Relaxed surfaces of Ga4Ni2PtIn2 (P-3m1)

Miller indices refer to the conventional cell with roughly a = 4.1 Å, c = 21.7 Å. A slab's termination, or an adsorbate's site, needn't be the most stable one. Unless it was free, the lattice is the bulk crystal's, which may come from another functional.

A (0001) slab (8 Ga, 4 In, 4 Ni and 2 Pt atoms), relaxed in r2SCAN:
18
Lattice="4.1261 0 0 -2.0631 3.5733 0 0 0 33.5195" pbc="T T F"
In 0 2.382 6.687
In 0 0 8.796
Pt 0 2.382 10.176
Ga 2.063 1.191 11.202
Ga 0 2.382 12.663
Ni 2.063 1.191 13.675
Ga 0 0 14.337
Ni 0 2.382 15.037
Ga 2.063 1.191 16.082
Ga 0 2.382 17.437
Ni 2.063 1.191 18.483
Ga 0 0 19.182
Ni 0 2.382 19.844
Ga 2.063 1.191 20.856
Ga 0 2.382 22.317
Pt 2.063 1.191 23.343
In 0 0 24.724
In 2.063 1.191 26.832
